Relaxed structures from a DFT study of NH2 adsorbed on Mo(110) precovered with 2.7 N(CH3)2 per nm²

They can include metastable forms and reference structures, such as a clean host or a free molecule. Learned potentials proposed many of the starting structures, and made any amorphous part.

A slab (C6H20Mo64N4), relaxed in rev-vdW-DF2 with the first 32 atoms held:
94
Lattice="10.9074 0 0 -3.6358 10.2836 0 0 0 22.5" pbc="T T F"
Mo 0 0 6
Mo 2.727 0 6
Mo 5.454 0 6
Mo 8.181 0 6
Mo -0.909 2.571 6
Mo 1.818 2.571 6
Mo 4.545 2.571 6
Mo 7.272 2.571 6
Mo -1.818 5.142 6
Mo 0.909 5.142 6
Mo 3.636 5.142 6
Mo 6.363 5.142 6
Mo -2.727 7.713 6
Mo 0 7.713 6
Mo 2.727 7.713 6
Mo 5.454 7.713 6
Mo 0.909 1.285 8.226
Mo 3.636 1.285 8.226
Mo 6.363 1.285 8.226
Mo 9.089 1.285 8.226
Mo 0 3.856 8.226
Mo 2.727 3.856 8.226
Mo 5.454 3.856 8.226
Mo 8.181 3.856 8.226
Mo -0.909 6.427 8.226
Mo 1.818 6.427 8.226
Mo 4.545 6.427 8.226
Mo 7.272 6.427 8.226
Mo -1.818 8.998 8.226
Mo 0.909 8.998 8.226
Mo 3.636 8.998 8.226
Mo 6.363 8.998 8.226
Mo 0.003 -0.001 10.448
Mo 0.003 7.71 10.449
Mo 2.7 0.008 10.455
Mo 5.458 0.007 10.479
Mo 8.169 0.018 10.456
Mo -0.89 2.567 10.471
Mo 1.81 2.567 10.478
Mo 4.552 2.556 10.468
Mo 7.274 2.566 10.451
Mo -1.816 5.147 10.482
Mo 3.638 5.141 10.453
Mo 6.337 5.146 10.462
Mo 0.895 5.162 10.46
Mo -2.718 7.699 10.469
Mo 2.745 7.71 10.471
Mo 5.45 7.706 10.485
Mo 0.889 8.946 12.545
Mo 6.391 9.027 12.546
Mo 9.033 1.27 12.566
Mo 8.153 3.825 12.553
Mo 2.777 3.887 12.554
Mo 5.451 3.935 12.57
Mo 1.755 6.421 12.574
Mo -1.818 9.054 12.568
Mo 6.367 1.206 12.695
Mo 0.989 1.33 12.697
Mo 3.648 1.332 12.68
Mo -0.047 3.807 12.699
Mo -0.921 6.339 12.703
Mo 4.629 6.468 12.708
Mo 7.305 6.488 12.707
Mo 3.565 8.956 12.703
N 5.002 1.313 14.385
N 0.446 2.542 14.459
N -2.245 6.468 14.464
N 4.067 7.7 14.455
H 9.39 1.693 14.77
H 2.379 3.421 14.809
H 8.482 4.36 14.825
H 2.135 6.78 14.776
H -2.11 8.607 14.764
H 5.989 8.597 14.793
H 5.03 0.492 14.998
H 4.983 2.151 14.976
C -0.612 2.013 15.333
C 2.993 7.212 15.335
C -2.104 7.648 15.33
C 1.518 2.991 15.363
C 8.603 5.315 15.375
C 5.125 8.183 15.354
H -0.249 1.139 15.907
H -1.158 7.606 15.903
H 2.57 8.033 15.949
H 1.919 2.15 15.963
H -0.965 2.781 16.05
H -1.374 5.227 15.972
H 3.371 6.42 16.011
H 5.522 7.361 15.984
H 7.962 7.723 16.048
H 4.745 8.987 16.014
H 1.146 3.775 16.052
H 7.745 5.407 16.07

A slab (C6H20Mo64N4), relaxed in rev-vdW-DF2 with the first 32 atoms held:
94
Lattice="10.9074 0 0 -3.6358 10.2836 0 0 0 22.5" pbc="T T F"
Mo 0 0 6
Mo 2.727 0 6
Mo 5.454 0 6
Mo 8.181 0 6
Mo -0.909 2.571 6
Mo 1.818 2.571 6
Mo 4.545 2.571 6
Mo 7.272 2.571 6
Mo -1.818 5.142 6
Mo 0.909 5.142 6
Mo 3.636 5.142 6
Mo 6.363 5.142 6
Mo -2.727 7.713 6
Mo 0 7.713 6
Mo 2.727 7.713 6
Mo 5.454 7.713 6
Mo 0.909 1.285 8.226
Mo 3.636 1.285 8.226
Mo 6.363 1.285 8.226
Mo 9.089 1.285 8.226
Mo 0 3.856 8.226
Mo 2.727 3.856 8.226
Mo 5.454 3.856 8.226
Mo 8.181 3.856 8.226
Mo -0.909 6.427 8.226
Mo 1.818 6.427 8.226
Mo 4.545 6.427 8.226
Mo 7.272 6.427 8.226
Mo -1.818 8.998 8.226
Mo 0.909 8.998 8.226
Mo 3.636 8.998 8.226
Mo 6.363 8.998 8.226
Mo 6.368 5.136 10.445
Mo 2.739 7.715 10.443
Mo 2.716 0.019 10.464
Mo 5.439 0.015 10.46
Mo 8.188 0.009 10.486
Mo 10.885 0.024 10.453
Mo -0.902 2.556 10.468
Mo 1.83 2.562 10.465
Mo 4.566 2.557 10.459
Mo 7.281 2.554 10.483
Mo 9.064 5.146 10.461
Mo 0.895 5.155 10.468
Mo 3.623 5.15 10.465
Mo 0.009 7.699 10.457
Mo 5.468 7.703 10.465
Mo 8.175 7.708 10.481
Mo -1.808 8.995 12.513
Mo 0.916 9.032 12.547
Mo 3.627 8.96 12.55
Mo 0.014 3.818 12.556
Mo 2.74 3.884 12.557
Mo 5.462 3.857 12.586
Mo 8.144 3.925 12.578
Mo 4.498 6.405 12.566
Mo 9.111 1.185 12.712
Mo 0.878 1.332 12.698
Mo 3.665 1.269 12.701
Mo 6.359 1.359 12.708
Mo 1.789 6.373 12.692
Mo -0.877 6.485 12.694
Mo 7.337 6.452 12.699
Mo 6.312 8.95 12.695
N 2.262 1.29 14.379
N 7.737 1.306 14.447
N 0.467 6.445 14.46
N 6.803 7.684 14.455
H 7.954 3.439 14.757
H 0.3 4.323 14.796
H 4.827 6.883 14.78
H -2.136 8.466 14.77
H 0.577 8.573 14.778
H 3.903 9.48 14.802
H 2.334 0.471 14.992
H 2.214 2.119 14.981
C 7.828 2.487 15.32
C 5.741 7.18 15.339
C 0.605 7.614 15.342
C 7.885 8.127 15.346
C 7.638 0.153 15.355
C 0.419 5.277 15.354
H 6.907 2.616 15.922
H 1.354 5.18 15.942
H 6.087 6.298 15.909
H 1.561 7.579 15.898
H 8.544 0.061 15.987
H 6.753 0.247 16.014
H 8.697 2.404 16.002
H 8.237 7.299 15.994
H 7.55 8.964 15.991
H -0.436 5.355 16.054
H -0.222 7.665 16.078
H 5.414 7.957 16.058

A slab (C6H20Mo64N4), relaxed in rev-vdW-DF2 with the first 32 atoms held:
94
Lattice="10.9074 0 0 -3.6358 10.2836 0 0 0 22.5" pbc="T T F"
Mo 0 0 6
Mo 2.727 0 6
Mo 5.454 0 6
Mo 8.181 0 6
Mo -0.909 2.571 6
Mo 1.818 2.571 6
Mo 4.545 2.571 6
Mo 7.272 2.571 6
Mo -1.818 5.142 6
Mo 0.909 5.142 6
Mo 3.636 5.142 6
Mo 6.363 5.142 6
Mo -2.727 7.713 6
Mo 0 7.713 6
Mo 2.727 7.713 6
Mo 5.454 7.713 6
Mo 0.909 1.285 8.226
Mo 3.636 1.285 8.226
Mo 6.363 1.285 8.226
Mo 9.089 1.285 8.226
Mo 0 3.856 8.226
Mo 2.727 3.856 8.226
Mo 5.454 3.856 8.226
Mo 8.181 3.856 8.226
Mo -0.909 6.427 8.226
Mo 1.818 6.427 8.226
Mo 4.545 6.427 8.226
Mo 7.272 6.427 8.226
Mo -1.818 8.998 8.226
Mo 0.909 8.998 8.226
Mo 3.636 8.998 8.226
Mo 6.363 8.998 8.226
Mo 2.705 0.016 10.46
Mo 8.162 0.013 10.464
Mo -0.888 2.567 10.468
Mo 1.796 2.575 10.468
Mo 4.564 2.568 10.467
Mo 7.252 2.574 10.467
Mo -1.796 5.126 10.46
Mo 3.654 5.129 10.464
Mo 0.892 5.155 10.458
Mo 6.343 5.157 10.463
Mo -2.706 7.711 10.465
Mo -0.02 7.714 10.465
Mo 2.748 7.708 10.47
Mo 5.432 7.717 10.47
Mo -3.619 10.27 10.458
Mo 1.837 10.268 10.463
Mo 9.068 1.274 12.55
Mo 2.747 3.868 12.55
Mo 7.233 6.406 12.543
Mo 0.947 9.02 12.545
Mo 3.625 1.271 12.552
Mo 8.192 3.869 12.551
Mo 1.782 6.43 12.555
Mo 6.398 8.994 12.554
Mo 0.968 1.306 12.705
Mo 6.423 1.303 12.715
Mo -0.059 3.835 12.706
Mo 5.392 3.839 12.714
Mo -0.864 6.419 12.7
Mo 4.602 6.443 12.719
Mo -1.864 9.005 12.7
Mo 3.577 8.982 12.719
N -1.366 7.711 14.383
N 0.456 2.571 14.45
N 5.908 2.571 14.454
N 4.092 7.713 14.46
H 3.99 1.644 14.789
H 9.449 1.641 14.785
H 2.37 3.505 14.782
H 7.825 3.495 14.787
H 2.122 6.906 14.788
H 6.064 8.523 14.786
H -2.162 7.484 14.988
H -0.572 7.939 14.99
C -0.599 2.07 15.343
C 4.848 2.079 15.345
C 1.513 3.072 15.34
C 6.967 3.064 15.346
C 5.181 8.152 15.349
C 3.007 7.272 15.351
H -0.207 1.267 15.998
H 5.236 1.279 16.006
H 7.372 2.249 15.978
H 1.923 2.262 15.976
H -1.006 2.881 15.98
H 4.439 2.894 15.975
H 1.121 3.874 15.996
H 6.578 3.865 16.005
H 3.349 6.446 16.006
H 5.546 7.317 15.98
H 2.645 8.105 15.987
H 4.84 8.975 16.009

A slab (C6H20Mo64N4), relaxed in rev-vdW-DF2 with the first 32 atoms held:
94
Lattice="10.9074 0 0 -3.6358 10.2836 0 0 0 22.5" pbc="T T F"
Mo 0 0 6
Mo 2.727 0 6
Mo 5.454 0 6
Mo 8.181 0 6
Mo -0.909 2.571 6
Mo 1.818 2.571 6
Mo 4.545 2.571 6
Mo 7.272 2.571 6
Mo -1.818 5.142 6
Mo 0.909 5.142 6
Mo 3.636 5.142 6
Mo 6.363 5.142 6
Mo -2.727 7.713 6
Mo 0 7.713 6
Mo 2.727 7.713 6
Mo 5.454 7.713 6
Mo 0.909 1.285 8.226
Mo 3.636 1.285 8.226
Mo 6.363 1.285 8.226
Mo 9.089 1.285 8.226
Mo 0 3.856 8.226
Mo 2.727 3.856 8.226
Mo 5.454 3.856 8.226
Mo 8.181 3.856 8.226
Mo -0.909 6.427 8.226
Mo 1.818 6.427 8.226
Mo 4.545 6.427 8.226
Mo 7.272 6.427 8.226
Mo -1.818 8.998 8.226
Mo 0.909 8.998 8.226
Mo 3.636 8.998 8.226
Mo 6.363 8.998 8.226
Mo -0.901 2.568 10.448
Mo 6.376 5.143 10.442
Mo 1.795 2.574 10.459
Mo 4.534 2.583 10.467
Mo 7.261 2.581 10.467
Mo -1.804 5.132 10.465
Mo 0.904 5.139 10.477
Mo 3.644 5.126 10.457
Mo -2.721 7.723 10.482
Mo -0.021 7.738 10.45
Mo 2.717 7.734 10.464
Mo 5.439 7.729 10.466
Mo -3.628 10.266 10.484
Mo -0.901 10.268 10.468
Mo 1.829 10.273 10.464
Mo 4.565 10.274 10.458
Mo 3.636 1.254 12.547
Mo 1.842 6.441 12.517
Mo 4.564 6.448 12.543
Mo 6.376 1.294 12.561
Mo 9.097 1.282 12.591
Mo 0.872 1.351 12.574
Mo 8.116 3.826 12.566
Mo 7.27 6.368 12.56
Mo 5.424 3.795 12.694
Mo 0.065 3.864 12.696
Mo 2.741 3.93 12.691
Mo -0.957 6.405 12.675
Mo -1.797 8.895 12.715
Mo 3.643 8.961 12.711
Mo 0.894 9.059 12.704
Mo 6.351 9.068 12.712
N 4.084 3.856 14.449
N -0.509 5.124 14.379
N -3.174 8.989 14.449
N 2.253 8.963 14.447
H 2.13 6.832 14.72
H 0.659 0.834 14.779
H 6.08 0.785 14.828
H 3.818 1.74 14.77
H 4.352 5.964 14.792
H 7.565 6.866 14.79
H -1.313 4.856 14.956
H 0.269 5.348 15.009
C 3.954 2.689 15.333
C 4.229 5.01 15.346
C 2.145 7.778 15.305
C 7.639 7.826 15.346
C -3.093 10.162 15.336
C 2.322 10.108 15.367
H 1.218 7.813 15.911
H 6.894 10.275 15.941
H 4.854 2.558 15.964
H 3.07 2.797 15.992
H 5.124 4.893 15.989
H 3.341 5.129 15.999
H -2.37 7.74 15.988
H 3.014 7.694 15.988
H 6.742 7.901 15.993
H 3.19 10.007 16.048
H -2.222 10.077 16.016
H 1.4 10.192 15.977

A slab (C6H18Mo64N3), relaxed in rev-vdW-DF2 with the first 32 atoms held:
91
Lattice="10.9074 0 0 -3.6358 10.2836 0 0 0 22.5" pbc="T T F"
Mo 0 0 6
Mo 2.727 0 6
Mo 5.454 0 6
Mo 8.181 0 6
Mo -0.909 2.571 6
Mo 1.818 2.571 6
Mo 4.545 2.571 6
Mo 7.272 2.571 6
Mo -1.818 5.142 6
Mo 0.909 5.142 6
Mo 3.636 5.142 6
Mo 6.363 5.142 6
Mo -2.727 7.713 6
Mo 0 7.713 6
Mo 2.727 7.713 6
Mo 5.454 7.713 6
Mo 0.909 1.285 8.226
Mo 3.636 1.285 8.226
Mo 6.363 1.285 8.226
Mo 9.089 1.285 8.226
Mo 0 3.856 8.226
Mo 2.727 3.856 8.226
Mo 5.454 3.856 8.226
Mo 8.181 3.856 8.226
Mo -0.909 6.427 8.226
Mo 1.818 6.427 8.226
Mo 4.545 6.427 8.226
Mo 7.272 6.427 8.226
Mo -1.818 8.998 8.226
Mo 0.909 8.998 8.226
Mo 3.636 8.998 8.226
Mo 6.363 8.998 8.226
Mo 0.004 7.71 10.444
Mo -3.631 10.275 10.444
Mo 2.717 0.009 10.461
Mo 8.172 0.01 10.455
Mo -0.894 2.568 10.469
Mo 1.804 2.577 10.479
Mo 4.546 2.569 10.454
Mo 7.266 2.571 10.451
Mo -1.816 5.147 10.479
Mo 3.642 5.14 10.466
Mo 6.34 5.145 10.455
Mo 0.896 5.161 10.461
Mo -2.714 7.698 10.465
Mo 2.743 7.71 10.483
Mo 5.449 7.703 10.486
Mo 1.83 10.281 10.466
Mo 8.141 3.825 12.549
Mo 6.393 9.023 12.549
Mo 3.669 1.291 12.596
Mo 6.345 1.251 12.608
Mo 9.052 1.263 12.555
Mo 2.773 3.865 12.562
Mo 5.444 3.887 12.608
Mo 1.738 6.439 12.578
Mo 0.909 8.998 12.588
Mo -1.809 9.057 12.563
Mo 0.96 1.33 12.687
Mo -0.046 3.808 12.696
Mo -0.914 6.342 12.696
Mo 4.639 6.45 12.706
Mo 7.3 6.484 12.702
Mo 3.573 8.962 12.705
N 4.078 7.691 14.445
N 0.448 2.549 14.453
N -2.243 6.467 14.455
H 9.383 1.735 14.777
H 2.401 3.402 14.792
H 8.495 4.357 14.818
H 2.14 6.779 14.763
H -2.12 8.607 14.755
H 6.01 8.57 14.79
C -0.611 2.032 15.335
C 1.534 2.986 15.347
C 2.999 7.21 15.323
C -2.104 7.649 15.321
C 5.138 8.166 15.347
C 8.61 5.313 15.367
H -0.257 1.148 15.899
H 1.933 2.139 15.94
H -1.154 7.615 15.887
H 2.577 8.034 15.931
H 1.177 3.771 16.041
H -1.367 5.231 15.965
H 3.372 6.416 15.999
H 5.524 7.342 15.98
H 7.966 7.718 16.044
H 4.763 8.977 16.002
H -0.94 2.8 16.062
H 7.75 5.4 16.06
